Relaxed structures from a DFT study of these cases:
- an O vacancy near the interface of amorphous SiO2 on amorphous InGaZnO4 (model 2)
- an O vacancy with added H near the interface of amorphous SiO2 on amorphous InGaZnO4 (model 2)

They can include metastable forms and reference structures, such as a clean host or a free molecule. Learned potentials proposed many of the starting structures, and made any amorphous part.

A periodic cell (Ga20HIn20O149Si35Zn20, charge +1), relaxed in r2SCAN:
245
Lattice="11 0 0 0 11 0 0 0 26.7144" pbc="T T T"
O 6.953 1.426 0.093
In 8.369 5.759 0.077
In 10.989 9.04 0.085
O 3.511 9.082 0.122
Zn 8.993 1.153 0.224
O 7.23 3.921 0.481
Zn 10.694 3.52 0.614
O 6.699 6.899 0.738
O 6.782 9.476 0.913
Zn 5.879 0.167 0.969
O 9.727 10.551 0.993
Ga 2.535 10.537 1.105
Zn 2.665 7.578 1.23
O 9.732 7.817 1.31
Zn 2.323 2.566 1.727
O 3.953 6.259 1.689
O 4.22 0.051 1.797
O 9.507 2.402 1.773
O 1.449 9.18 1.812
O 0.987 4.084 2.011
O 9.049 5.321 2.08
O 1.607 0.859 2.153
In 8.479 9.231 2.273
Zn 10.541 0.738 2.446
Zn 10.695 6.55 2.355
In 7.868 3.438 2.568
In 5.715 6.669 2.597
O 1.478 6.838 2.942
O 3.516 3.339 2.955
In 2.834 5.258 3.19
O 6.585 1.998 3.349
O 7.461 7.64 3.464
Ga 4.555 10.267 3.466
O 8.929 10.82 3.545
O 6.737 5.065 3.643
Ga 1.622 8.592 3.639
O 3.526 8.76 3.715
In 0.051 3.62 3.804
Ga 8.479 5.976 3.834
O 6.355 10.188 3.767
Zn 4.801 2.403 4.007
O 0.153 1.646 4.25
Zn 1.906 0.831 4.255
Ga 7.351 0.672 4.422
O 9.127 4.066 4.397
O 4.432 6.263 4.42
O 10.061 6.719 4.421
O 3.846 0.634 4.487
O 0.907 10.017 4.619
O 1.534 4.642 5.087
Zn 6.873 8.682 5.123
Zn 10.081 0.103 5.151
Ga 5.722 5.146 5.337
Ga 3.711 7.721 5.457
O 1.783 7.783 5.549
O 8.617 1.345 5.646
O 4.558 3.645 5.59
O 5.019 9.018 5.976
Ga 2.761 3.613 6.134
In 0.247 6.334 6.114
O 6.642 6.734 6.143
O 8.295 9.568 6.115
O 6.163 0.967 6.241
O 2.36 1.795 6.296
In 9.02 3.247 6.404
O 7.032 4.228 6.422
In 4.286 0.085 6.508
Ga 1.081 9.482 6.463
O 10.971 10.968 6.938
O 3.969 6.671 7.03
O 9.547 5.311 7.131
Zn 7.853 0.379 7.28
Zn 6.146 2.683 7.268
Ga 7.725 5.793 7.339
O 2.678 9.893 7.268
Ga 0.883 1.479 7.418
O 10.871 3.009 7.416
Zn 5.551 7.755 7.498
O 10.869 8.32 7.46
Ga 9.049 8.833 7.582
O 2.804 4.098 7.902
O 8.05 2.261 8.133
O 1.069 6.093 8.184
Ga 2.972 5.934 8.355
O 8.204 7.403 8.381
O 4.412 0.621 8.593
Zn 10.978 4.513 8.633
O 8.382 10.125 8.796
Zn 3.335 2.484 8.865
O 5.413 3.058 9.013
O 1.649 1.424 9.1
O 7.199 5.238 9.095
O 5.41 8.738 9.071
Ga 0.67 7.808 9.23
In 3.526 9.72 9.172
O 2.583 7.743 9.551
Ga 8.616 2.7 9.801
O 4.172 5.741 9.806
Ga 8.727 6.173 9.824
Ga 5.657 4.636 9.933
Zn 9.868 10.558 9.999
O 9.51 4.38 10.149
O 0.528 9.561 10.073
O 9.948 1.492 10.232
O 10.348 7.058 10.258
In 7.06 8.948 10.278
In 5.295 1.333 10.415
Ga 0.693 1.968 10.544
O 3.697 2.619 10.85
O 1.043 3.779 10.885
O 7.365 2.178 11.099
Ga 3.716 7.086 11.1
O 3.501 10.593 11.07
O 7.903 7.124 11.196
O 6.137 10.628 11.324
O 8.769 9.733 11.525
Ga 2.75 3.895 11.653
O 5.884 4.742 11.785
In 1.59 10.095 11.791
Zn 10.582 4.672 11.906
O 5.322 7.853 11.851
O 0.935 1.082 12.136
O 2.98 5.684 12.214
In 9.674 7.944 12.259
O 2.736 8.256 12.284
In 7.733 0.432 12.386
Zn 6.918 3.383 12.679
In 4.464 9.653 12.709
In 6.706 6.424 12.771
O 10.775 6.284 12.877
Zn 1.473 7.022 13.087
O 2.637 3.416 13.441
O 0.33 9.018 13.378
O 6.258 1.782 13.481
O 10.336 3.473 13.635
O 8.062 4.739 13.566
O 9.04 0.711 13.868
In 0.957 2.125 13.896
O 8.176 7.586 13.86
O 2.474 10.428 13.867
In 3.537 5.087 14.198
O 5.576 10.432 14.236
O 5.266 6.312 14.416
Si 1.16 9.827 14.549
Si 9.168 4.102 14.598
Si 5.646 0.959 14.746
O 0.206 0.049 15.067
O 2.21 6.47 15.079
O 4.199 1.571 15.178
Si 9.561 10.983 15.176
Si 8.184 8.122 15.382
O 9.008 9.493 15.386
O 8.292 3.034 15.46
O 1.671 2.492 15.737
O 9.845 5.017 15.787
Si 5.344 7.258 15.755
O 6.617 8.202 15.827
O 4.029 8.21 15.856
O 1.446 8.89 15.87
Si 2.507 7.716 16.041
O 6.609 1.129 16.06
Si 3.209 2.429 16.091
O 3.934 4.008 16.143
O 9.209 0.799 16.521
Si 7.988 1.85 16.508
O 8.845 7.234 16.549
O 5.243 6.182 16.968
Si 9.372 5.829 17.109
Si 4.712 4.733 17.416
O 3.247 1.966 17.629
O 2.425 7.229 17.7
O 8.207 5.053 17.927
H 2.811 6.308 17.86
O 7.96 2.411 18.026
O 5.867 3.84 18.01
O 10.541 6.171 18.2
O 0.782 0.781 18.39
Si 7.402 3.81 18.57
O 3.591 5.05 18.559
Si 2.111 1.705 18.737
O 1.508 3.113 19.262
O 10.001 9.785 19.3
Si 2.096 7.75 19.398
O 2.499 9.295 19.492
Si 10.849 0.166 19.58
Si 0.033 6.588 19.696
O 3.027 0.908 19.824
O 7.389 3.876 20.177
Si 3.797 5.439 20.171
O 3.245 6.955 20.205
O 9.816 1.198 20.296
O 0.405 5.202 20.485
O 9.992 7.51 20.544
Si 2.481 10.576 20.541
O 5.324 5.39 20.585
Si 1.385 3.904 20.666
Si 9.406 9.03 20.661
O 0.921 10.829 20.774
O 2.867 4.47 21.039
O 7.805 9.008 20.976
Si 6.479 4.53 21.354
Si 9.349 0.661 21.774
O 0.991 2.821 21.776
O 7.734 0.531 21.864
O 9.85 10.07 21.867
O 3.231 10.334 21.91
O 5.746 3.384 22.214
O 7.33 5.547 22.234
Si 7.276 9.986 22.213
O 5.685 9.821 22.281
O 9.976 1.607 22.912
Si 4.432 10.58 22.957
O 4.854 1.119 23.193
Si 0.433 2.273 23.188
O 9.611 5.002 23.381
O 8.831 7.425 23.374
Si 5.242 2.643 23.549
Si 8.259 5.906 23.515
O 7.862 9.747 23.71
O 1.323 1.202 24.027
O 3.877 3.314 24.154
O 0.484 3.512 24.202
O 0.925 6.038 24.269
O 3.933 9.95 24.347
Si 8.877 8.679 24.405
Si 10.768 4.917 24.488
O 6.402 2.799 24.685
O 3.196 7.391 24.775
O 7.537 5.642 24.902
O 10.315 9.182 24.854
Si 2.05 6.403 25.38
O 5.576 8.325 25.45
Si 3.999 8.688 25.357
Si 1.169 1.274 25.66
Si 3.428 3.525 25.695
O 8.153 8.187 25.796
O 2.757 4.982 25.876
O 10.216 4.918 26.032
O 10.746 1.849 26.174
O 2.336 2.383 26.246
Si 6.343 2.89 26.317
O 1.514 10.822 26.269
O 4.74 3.177 26.625
O 1.303 7.162 26.593
Si 6.727 8.25 26.552

A periodic cell (Ga20HIn20O149Si35Zn20, charge +3), relaxed in HSE06:
245
Lattice="11 0 0 0 11 0 0 0 26.7144" pbc="T T T"
O 4.773 3.09 0.001
O 3.432 8.953 0.024
O 6.962 1.375 0.087
In 0.01 8.968 0.057
Zn 9.01 1.091 0.23
In 8.454 5.703 0.152
O 7.26 3.896 0.518
Zn 10.702 3.43 0.671
O 6.781 6.852 0.714
O 6.772 9.407 0.836
Zn 5.874 0.101 0.942
O 9.733 10.449 0.931
Ga 2.529 10.454 1.109
Zn 2.623 7.476 1.181
O 9.694 7.704 1.181
O 3.999 6.262 1.722
O 9.469 2.312 1.751
O 1.431 9.097 1.781
O 4.221 10.916 1.765
Zn 2.299 2.516 1.853
O 0.96 4.016 2.049
O 9.106 5.259 2.106
O 1.615 0.779 2.15
In 8.485 9.18 2.215
Zn 10.715 6.543 2.356
Zn 10.553 0.697 2.456
In 7.921 3.407 2.618
In 5.766 6.649 2.594
O 1.512 6.809 2.917
O 3.509 3.34 3.021
In 2.9 5.274 3.239
O 6.608 1.998 3.355
O 7.503 7.629 3.427
Ga 4.567 10.251 3.487
O 8.957 10.772 3.49
Ga 1.647 8.564 3.646
O 6.786 5.074 3.661
O 3.53 8.756 3.731
O 6.376 10.186 3.737
Ga 8.52 5.959 3.849
In 0.117 3.628 3.901
Zn 4.833 2.407 4.053
O 0.167 1.639 4.223
Zn 1.916 0.808 4.3
Ga 7.395 0.651 4.374
O 9.17 4.061 4.41
O 4.476 6.284 4.442
O 10.102 6.713 4.402
O 3.873 0.628 4.493
O 0.921 9.998 4.612
O 1.577 4.686 5.098
Zn 6.912 8.688 5.114
Zn 10.081 0.093 5.151
Ga 5.768 5.182 5.358
Ga 3.738 7.743 5.475
O 1.805 7.79 5.547
O 8.621 1.359 5.609
O 4.607 3.683 5.609
O 5.048 9.05 5.958
Ga 2.807 3.648 6.131
In 0.265 6.396 6.137
O 8.352 9.586 6.072
O 2.356 1.85 6.248
O 6.668 6.781 6.159
O 6.164 1.012 6.27
In 9.008 3.272 6.407
In 4.325 0.104 6.525
O 7.064 4.285 6.455
Ga 1.119 9.527 6.468
O 0.025 0.025 6.918
O 9.563 5.393 7.124
O 3.979 6.745 7.08
Zn 7.851 0.438 7.259
Zn 6.145 2.74 7.302
O 2.722 9.918 7.271
Ga 0.893 1.565 7.39
O 10.873 3.093 7.368
Ga 7.745 5.858 7.368
Zn 5.559 7.826 7.515
O 10.905 8.377 7.464
Ga 9.089 8.884 7.558
O 2.842 4.152 7.883
O 8.051 2.333 8.125
O 1.096 6.173 8.226
Ga 2.983 5.96 8.375
O 8.221 7.49 8.401
O 4.404 0.698 8.61
Zn 10.94 4.605 8.613
O 8.432 10.201 8.743
Zn 3.346 2.574 8.906
O 1.649 1.56 9.071
O 5.444 3.126 9.071
O 7.168 5.365 9.122
O 5.437 8.843 9.077
In 3.538 9.802 9.194
Ga 0.684 7.896 9.268
O 2.594 7.859 9.643
Ga 8.61 2.792 9.793
O 4.097 5.767 9.886
Ga 8.71 6.269 9.869
Zn 9.933 10.673 9.935
Ga 5.64 4.728 9.963
O 9.966 1.606 10.141
O 0.578 9.663 10.065
O 9.492 4.48 10.155
In 7.139 9.072 10.185
O 10.326 7.18 10.278
In 5.263 1.405 10.445
Ga 0.683 2.136 10.493
O 3.711 2.751 10.9
O 1.06 3.931 10.873
O 7.411 2.233 11.121
O 3.514 10.72 11.083
Ga 3.636 7.195 11.154
O 7.881 7.25 11.237
O 6.159 10.69 11.301
O 8.803 9.855 11.458
Ga 2.755 4.056 11.668
O 5.938 4.842 11.81
In 1.588 10.276 11.799
O 5.259 7.883 11.872
O 0.867 1.23 12.049
Zn 10.629 4.764 11.968
O 2.916 5.851 12.282
In 9.649 8.055 12.251
In 7.769 0.498 12.352
O 2.719 8.487 12.413
In 4.561 9.728 12.612
Zn 6.914 3.449 12.686
In 6.652 6.531 12.791
O 10.757 6.413 12.906
Zn 1.424 7.238 13.189
O 0.22 9.209 13.315
O 6.307 1.809 13.456
O 2.611 3.602 13.464
O 10.401 3.373 13.624
O 8.092 4.65 13.716
In 1.179 2.091 13.898
O 8.133 7.628 13.94
O 2.051 10.98 13.955
O 8.335 0.005 14.202
In 3.422 5.28 14.28
O 5.321 10.554 14.278
O 5.235 6.412 14.493
Si 0.879 10.072 14.543
Si 9.225 3.91 14.602
Si 5.567 1.075 14.697
O 4.168 1.85 15.006
O 10.789 0.098 15.178
O 2.143 6.671 15.171
Si 9.233 10.726 15.447
O 8.485 2.768 15.497
Si 8.102 7.978 15.502
Si 5.206 7.465 15.749
O 3.959 8.487 15.658
O 1.341 9.089 15.739
O 1.716 2.596 15.813
O 9.927 4.772 15.861
O 6.567 8.278 15.924
O 9.156 9.147 15.891
Si 2.46 7.997 16.039
O 6.38 1.306 16.11
Si 3.272 2.594 16.084
O 3.938 4.179 16.203
Si 7.831 1.788 16.589
O 8.524 6.819 16.581
O 8.808 0.523 16.792
O 4.857 6.539 17.045
Si 9.52 5.699 17.057
Si 4.684 4.994 17.427
H 10.128 9.168 17.438
O 3.474 1.989 17.578
O 6.178 4.447 17.677
O 2.424 7.853 17.676
O 1.26 0.395 18.019
O 7.788 2.495 18.075
O 10.655 6.127 18.16
O 10.627 9.164 18.271
Si 2.273 1.567 18.544
O 8.697 4.943 18.495
Si 7.324 3.901 18.642
O 3.776 4.879 18.738
Si 0.44 10.348 18.925
O 1.437 2.823 19.1
Si 2.82 8.247 19.146
Si 9.977 5.572 19.537
O 4.03 9.288 19.513
O 3.064 0.871 19.792
O 1.72 9.492 19.771
O 10.651 0.165 20.057
O 2.888 6.98 20.103
O 6.96 4.018 20.184
Si 3.484 5.468 20.213
O 10.763 4.42 20.292
Si 3.15 10.393 20.334
Si 1.149 3.553 20.506
O 9.453 6.703 20.554
O 2.336 4.577 20.884
O 4.87 5.465 21.03
O 7.563 8.525 21.198
O 8.213 0.031 21.259
Si 9.823 10.809 21.402
Si 6.146 4.581 21.484
Si 9.023 7.929 21.512
O 10.06 9.168 21.585
O 1.056 2.457 21.663
O 3.239 10.449 21.906
Si 7.299 9.924 22.03
O 5.736 10.144 22.142
O 5.649 3.295 22.292
O 7.164 5.529 22.3
O 10.366 0.735 22.589
Si 0.437 1.874 23.041
Si 4.437 10.61 23.005
O 8.807 7.441 23.14
O 9.574 5.1 23.305
O 4.787 1.101 23.469
Si 8.175 5.83 23.521
O 7.98 9.82 23.512
Si 5.197 2.644 23.695
O 10.861 3.116 23.854
O 1.46 1.187 24.079
O 3.979 9.71 24.223
O 3.865 3.362 24.27
O 0.998 5.531 24.276
Si 10.663 4.609 24.403
Si 8.874 8.761 24.355
O 6.415 2.855 24.745
O 3.112 7.209 24.706
O 10.351 9.061 24.765
O 7.592 5.766 24.953
Si 3.942 8.49 25.298
Si 2.007 6.2 25.375
O 5.51 8.111 25.436
O 8.059 8.256 25.619
Si 1.219 1.225 25.703
Si 3.454 3.475 25.832
O 10.125 4.665 25.937
O 2.793 4.92 26.064
O 10.794 1.784 26.182
O 2.357 2.329 26.305
O 1.531 10.75 26.259
Si 6.373 2.855 26.388
O 1.225 7.042 26.505
Si 6.696 8.17 26.501

A periodic cell (Ga20HIn20O149Si35Zn20, net moment 1 μB), relaxed in HSE06:
245
Lattice="11 0 0 0 11 0 0 0 26.7144" pbc="T T T"
O 6.94 1.406 0.108
In 8.344 5.682 0.058
In 10.996 9.045 0.086
O 3.528 9.075 0.109
Zn 9.006 1.149 0.207
O 7.224 3.895 0.532
Zn 10.701 3.513 0.631
O 6.746 6.878 0.75
Zn 5.869 0.107 0.931
O 6.801 9.441 0.916
O 9.742 10.558 0.987
Ga 2.547 10.538 1.118
Zn 2.683 7.583 1.22
O 9.78 7.865 1.355
O 9.484 2.393 1.748
Zn 2.328 2.587 1.748
O 3.984 6.283 1.717
O 4.232 0.027 1.808
O 1.471 9.181 1.814
O 0.97 4.082 2.041
O 9.053 5.33 2.065
O 1.632 0.868 2.166
Zn 10.722 6.543 2.342
In 8.505 9.242 2.271
Zn 10.55 0.76 2.436
In 7.896 3.432 2.601
In 5.747 6.673 2.601
O 1.505 6.845 2.943
O 3.512 3.368 2.981
In 2.867 5.289 3.211
O 6.597 2.032 3.397
O 7.473 7.652 3.462
Ga 4.555 10.284 3.493
O 8.924 10.827 3.539
O 6.758 5.084 3.648
Ga 1.636 8.6 3.642
O 3.529 8.78 3.742
Ga 8.497 5.99 3.809
O 6.351 10.205 3.786
In 0.086 3.641 3.854
Zn 4.797 2.419 4.033
O 0.148 1.66 4.231
Zn 1.902 0.835 4.275
Ga 7.356 0.677 4.427
O 9.147 4.06 4.383
O 4.444 6.285 4.431
O 10.08 6.7 4.412
O 3.851 0.643 4.519
O 0.913 10.02 4.62
Zn 10.079 0.118 5.15
O 1.544 4.672 5.097
Zn 6.879 8.695 5.128
Ga 5.735 5.162 5.333
Ga 3.711 7.737 5.472
O 4.558 3.683 5.598
O 1.78 7.798 5.551
O 8.609 1.35 5.653
O 5.023 9.029 5.987
In 0.244 6.368 6.12
O 6.629 6.736 6.144
O 8.303 9.578 6.115
Ga 2.767 3.65 6.15
O 6.154 0.98 6.269
O 2.339 1.844 6.284
In 9.003 3.252 6.396
O 7.04 4.235 6.411
In 4.301 0.082 6.537
Ga 1.089 9.506 6.47
O 10.995 0 6.921
O 9.54 5.323 7.092
O 3.94 6.711 7.054
Zn 7.841 0.396 7.294
Zn 6.145 2.707 7.286
Ga 7.728 5.804 7.326
O 2.688 9.901 7.28
Ga 0.875 1.521 7.415
O 10.85 3.037 7.387
Zn 5.546 7.755 7.507
O 10.863 8.351 7.453
Ga 9.041 8.85 7.589
O 2.799 4.146 7.906
O 8.034 2.29 8.139
O 1.035 6.118 8.18
O 8.208 7.402 8.346
Ga 2.938 5.98 8.381
O 4.39 0.63 8.612
Zn 10.911 4.549 8.609
O 8.357 10.128 8.796
Zn 3.305 2.54 8.899
O 5.38 3.088 9.014
O 1.624 1.493 9.097
O 7.155 5.279 9.067
O 5.41 8.756 9.069
Ga 0.63 7.837 9.241
In 3.533 9.714 9.187
O 2.536 7.761 9.57
Ga 8.582 2.714 9.819
O 4.125 5.773 9.834
Ga 8.674 6.203 9.826
Ga 5.62 4.676 9.918
Zn 9.803 10.592 10.041
O 9.467 4.408 10.135
O 0.465 9.586 10.063
O 9.935 1.526 10.196
O 10.289 7.094 10.245
In 7.013 8.991 10.306
In 5.265 1.369 10.417
Ga 0.664 2.008 10.549
O 3.689 2.658 10.877
O 1.027 3.802 10.916
O 7.331 2.168 11.103
O 3.452 10.563 11.072
Ga 3.649 7.081 11.167
O 7.838 7.16 11.181
O 6.071 10.657 11.304
O 8.693 9.757 11.538
Ga 2.723 3.905 11.715
O 5.903 4.768 11.74
In 1.536 10.117 11.757
Zn 10.562 4.689 11.928
O 5.25 7.874 11.892
O 0.894 1.106 12.122
O 2.963 5.68 12.28
In 9.623 7.963 12.25
O 2.662 8.264 12.311
In 7.602 0.421 12.441
Zn 6.878 3.401 12.673
In 6.653 6.435 12.767
In 4.354 9.646 12.764
O 10.744 6.326 12.85
Zn 1.417 7.073 13.232
O 0.267 9.069 13.315
O 6.167 1.834 13.493
O 2.577 3.429 13.489
O 8.048 4.726 13.54
O 10.308 3.449 13.619
O 8.136 7.587 13.833
O 2.397 10.501 13.806
O 8.925 0.703 13.88
In 0.932 2.113 13.908
O 5.553 10.48 14.186
In 3.418 5.106 14.308
O 5.255 6.214 14.405
Si 1.096 9.87 14.493
Si 9.133 4.074 14.576
Si 5.589 0.989 14.757
O 0.12 0.073 15.01
O 4.146 1.556 15.234
O 2.153 6.528 15.161
Si 9.483 10.98 15.172
O 8.259 3.01 15.437
Si 8.156 8.096 15.366
O 8.944 9.488 15.367
O 4.028 8.249 15.587
O 9.81 4.985 15.749
Si 5.285 7.231 15.694
O 1.62 2.414 15.763
O 6.594 8.123 15.816
O 1.418 8.936 15.759
O 6.566 1.132 16.055
Si 2.526 7.822 16.087
Si 3.146 2.401 16.154
O 3.805 3.993 16.184
O 9.148 0.786 16.524
Si 7.942 1.852 16.509
O 8.871 7.221 16.498
O 5.055 6.205 16.927
Si 9.341 5.798 17.068
Si 4.579 4.755 17.445
O 3.2 1.942 17.692
O 2.607 7.72 17.697
O 8.121 5.073 17.847
O 5.817 3.873 17.891
O 7.901 2.437 18.014
O 10.492 6.051 18.162
O 0.834 0.702 18.349
Si 7.314 3.848 18.509
O 3.576 4.959 18.663
Si 2.031 1.745 18.783
Si 3.722 8.149 18.844
O 1.396 3.152 19.243
O 9.915 9.698 19.222
O 3.553 9.651 19.406
Si 0.016 10.88 19.496
Si 10.883 6.379 19.707
H 1.174 7.04 19.702
O 2.839 1.109 20.032
O 7.279 3.94 20.114
O 3.488 7.143 20.106
Si 3.695 5.544 20.178
O 10.219 1.009 20.365
O 9.824 7.376 20.45
O 1.184 10.133 20.359
O 10.996 4.965 20.521
Si 2.735 10.56 20.465
Si 9.393 8.921 20.591
Si 1.23 3.924 20.656
O 5.161 5.313 20.761
O 2.561 4.786 21.02
O 7.805 8.99 20.964
Si 6.418 4.514 21.363
O 7.935 0.485 21.779
Si 9.56 0.502 21.759
O 1.067 2.803 21.801
O 9.98 9.894 21.805
O 3.251 10.467 21.968
O 5.824 3.297 22.241
O 7.302 5.516 22.238
Si 7.339 10.004 22.172
O 5.743 9.923 22.251
O 10.119 1.445 22.934
Si 4.479 10.608 22.983
Si 0.508 2.242 23.193
O 4.915 1.112 23.352
O 9.581 4.984 23.407
O 8.812 7.4 23.375
Si 8.231 5.888 23.508
Si 5.294 2.648 23.601
O 7.92 9.754 23.673
O 1.434 1.233 24.066
O 3.93 3.346 24.18
O 0.445 3.48 24.205
O 0.915 6 24.291
O 4 9.896 24.337
Si 8.896 8.662 24.385
Si 10.75 4.889 24.491
O 6.445 2.836 24.737
O 3.195 7.37 24.776
O 7.51 5.644 24.901
O 10.332 9.143 24.858
Si 2.046 6.39 25.379
Si 4.018 8.651 25.354
O 5.584 8.258 25.477
Si 1.215 1.29 25.683
Si 3.455 3.538 25.71
O 8.167 8.197 25.783
O 2.773 4.986 25.892
O 10.201 4.894 26.037
O 10.788 1.844 26.193
O 2.366 2.404 26.277
O 1.545 10.835 26.285
Si 6.345 2.875 26.358
O 1.314 7.156 26.594
Si 6.757 8.218 26.552
O 4.75 3.178 26.655

A periodic cell (Ga20HIn20O149Si35Zn20, charge -1), relaxed in HSE06:
245
Lattice="11 0 0 0 11 0 0 0 26.7144" pbc="T T T"
O 6.936 1.403 0.104
In 8.335 5.677 0.051
In 10.997 9.047 0.093
O 3.531 9.081 0.112
Zn 9.005 1.15 0.202
O 7.222 3.889 0.524
Zn 10.697 3.516 0.63
O 6.74 6.875 0.749
Zn 5.868 0.104 0.931
O 6.803 9.44 0.915
O 9.74 10.562 0.989
Ga 2.547 10.545 1.118
Zn 2.684 7.588 1.22
O 9.783 7.873 1.368
O 9.477 2.393 1.741
Zn 2.323 2.591 1.745
O 3.982 6.283 1.714
O 4.232 0.032 1.811
O 1.471 9.188 1.812
O 0.964 4.084 2.042
O 9.047 5.331 2.058
O 1.632 0.871 2.169
Zn 10.718 6.541 2.345
In 8.503 9.246 2.278
Zn 10.547 0.766 2.438
In 7.891 3.43 2.598
In 5.743 6.675 2.602
O 1.505 6.849 2.938
O 3.517 3.371 2.968
In 2.864 5.289 3.211
O 6.593 2.03 3.399
O 7.471 7.651 3.46
Ga 4.555 10.284 3.496
O 8.919 10.833 3.541
O 6.752 5.082 3.642
Ga 1.635 8.602 3.642
O 3.529 8.778 3.734
Ga 8.493 5.986 3.806
O 6.351 10.205 3.783
In 0.084 3.645 3.86
Zn 4.791 2.418 4.031
O 0.141 1.661 4.226
Zn 1.899 0.84 4.285
Ga 7.349 0.679 4.439
O 9.139 4.058 4.378
O 4.442 6.284 4.427
O 10.079 6.693 4.407
O 3.851 0.642 4.524
O 0.913 10.022 4.619
O 1.548 4.675 5.091
Zn 6.88 8.693 5.13
Zn 10.075 0.115 5.152
Ga 5.731 5.158 5.331
Ga 3.708 7.736 5.47
O 1.78 7.799 5.545
O 4.553 3.682 5.592
O 8.61 1.35 5.659
O 5.023 9.026 5.978
In 0.239 6.37 6.125
O 6.626 6.732 6.136
O 8.309 9.575 6.108
Ga 2.764 3.652 6.153
O 6.159 0.975 6.265
O 2.327 1.847 6.273
In 9.003 3.253 6.4
O 7.036 4.231 6.405
In 4.305 0.075 6.543
Ga 1.089 9.506 6.472
O 10.996 0.001 6.918
O 3.937 6.707 7.048
O 9.537 5.319 7.084
Zn 7.847 0.398 7.306
Zn 6.148 2.704 7.29
Ga 7.728 5.803 7.32
O 2.689 9.897 7.281
Ga 0.873 1.522 7.418
O 10.852 3.041 7.385
O 10.861 8.35 7.446
Zn 5.544 7.75 7.504
Ga 9.037 8.851 7.592
O 2.8 4.149 7.906
O 8.033 2.292 8.143
O 1.031 6.114 8.177
O 8.208 7.396 8.336
Ga 2.935 5.986 8.385
O 4.387 0.635 8.611
Zn 10.911 4.545 8.621
O 8.354 10.127 8.793
Zn 3.306 2.544 8.903
O 5.378 3.091 9.011
O 5.412 8.771 9.048
O 1.627 1.493 9.095
O 7.156 5.276 9.058
Ga 0.626 7.838 9.242
In 3.533 9.716 9.197
O 2.53 7.757 9.564
Ga 8.581 2.708 9.83
O 4.135 5.785 9.826
Ga 8.67 6.2 9.825
Ga 5.623 4.68 9.917
O 9.466 4.404 10.136
O 0.454 9.586 10.057
Zn 9.783 10.588 10.061
O 9.941 1.523 10.183
O 10.284 7.092 10.237
In 6.986 8.982 10.329
In 5.27 1.377 10.419
Ga 0.668 2.002 10.553
O 3.688 2.658 10.877
O 1.028 3.797 10.916
O 7.333 2.162 11.112
O 3.444 10.548 11.084
Ga 3.647 7.074 11.175
O 7.834 7.153 11.177
O 6.061 10.664 11.29
O 8.674 9.75 11.546
Ga 2.723 3.899 11.729
O 5.919 4.768 11.731
In 1.525 10.106 11.755
Zn 10.565 4.68 11.939
O 5.252 7.891 11.871
O 0.895 1.101 12.124
O 2.978 5.667 12.282
In 9.626 7.959 12.251
O 2.65 8.247 12.313
In 7.559 0.398 12.477
Zn 6.892 3.405 12.675
O 10.753 6.324 12.84
In 6.651 6.439 12.771
In 4.321 9.624 12.803
Zn 1.424 7.054 13.274
O 0.261 9.075 13.299
O 6.153 1.86 13.508
O 2.578 3.424 13.5
O 8.062 4.722 13.542
O 10.318 3.446 13.628
O 8.149 7.581 13.826
O 2.398 10.488 13.807
O 8.919 0.697 13.88
In 0.939 2.104 13.916
O 5.596 10.494 14.149
In 3.434 5.101 14.33
O 5.255 6.236 14.371
Si 1.093 9.854 14.492
Si 9.141 4.072 14.585
Si 5.592 0.992 14.764
O 0.12 0.065 15.001
O 4.137 1.509 15.25
O 2.14 6.505 15.163
Si 9.485 10.973 15.17
O 8.272 3.005 15.443
Si 8.146 8.094 15.36
O 8.948 9.479 15.361
O 4.003 8.233 15.519
Si 5.273 7.242 15.691
O 1.398 8.903 15.741
O 1.62 2.377 15.774
O 9.813 4.99 15.754
O 6.581 8.141 15.777
O 6.573 1.133 16.057
Si 2.522 7.804 16.111
Si 3.145 2.367 16.173
O 3.805 3.949 16.187
O 9.152 0.776 16.523
Si 7.951 1.847 16.515
O 8.843 7.213 16.497
O 5.088 6.13 16.845
Si 9.332 5.801 17.074
Si 4.585 4.73 17.439
O 3.203 1.917 17.711
O 2.643 7.714 17.692
O 8.121 5.058 17.847
O 5.818 3.84 17.895
O 7.915 2.427 18.021
O 10.479 6.07 18.164
O 0.829 0.71 18.362
Si 7.313 3.836 18.512
O 3.591 4.961 18.653
Si 2.037 1.737 18.81
Si 3.959 8.177 18.757
O 1.412 3.157 19.25
O 9.904 9.714 19.235
O 3.555 9.664 19.384
Si 0.022 10.881 19.508
Si 10.906 6.407 19.699
H 1.194 7.072 19.672
O 2.818 1.101 20.069
O 7.282 3.932 20.117
Si 3.705 5.615 20.15
O 3.507 7.193 20.07
O 10.221 1.015 20.376
O 1.173 10.129 20.373
Si 2.743 10.523 20.447
O 0.016 4.988 20.511
O 9.84 7.388 20.461
Si 1.259 3.957 20.648
Si 9.398 8.929 20.603
O 5.165 5.326 20.749
O 2.582 4.824 21.002
O 7.813 8.994 20.986
Si 6.409 4.525 21.35
O 7.942 0.494 21.805
Si 9.568 0.51 21.769
O 1.083 2.846 21.809
O 9.982 9.902 21.824
O 3.241 10.44 21.969
O 5.821 3.311 22.24
O 7.307 5.515 22.232
Si 7.344 10.01 22.185
O 5.75 9.936 22.271
O 10.134 1.462 22.937
Si 4.466 10.61 22.973
Si 0.523 2.262 23.186
O 4.887 1.123 23.336
O 9.582 4.979 23.41
O 8.819 7.395 23.383
Si 8.23 5.883 23.501
Si 5.282 2.653 23.588
O 7.92 9.752 23.691
O 1.444 1.247 24.064
O 3.926 3.359 24.179
O 0.454 3.487 24.218
O 0.912 6.01 24.294
O 4.006 9.912 24.347
Si 8.898 8.658 24.39
Si 10.752 4.894 24.492
O 6.434 2.825 24.73
O 3.193 7.382 24.778
O 7.505 5.636 24.894
O 10.333 9.14 24.868
Si 2.046 6.399 25.379
Si 4.02 8.662 25.353
O 5.584 8.26 25.479
Si 1.217 1.298 25.677
Si 3.453 3.546 25.708
O 8.17 8.184 25.789
O 2.773 4.995 25.893
O 10.201 4.901 26.039
O 10.788 1.845 26.193
O 2.363 2.415 26.279
Si 6.339 2.87 26.349
O 1.549 10.845 26.283
O 1.314 7.162 26.596
Si 6.757 8.215 26.553
O 4.748 3.182 26.653
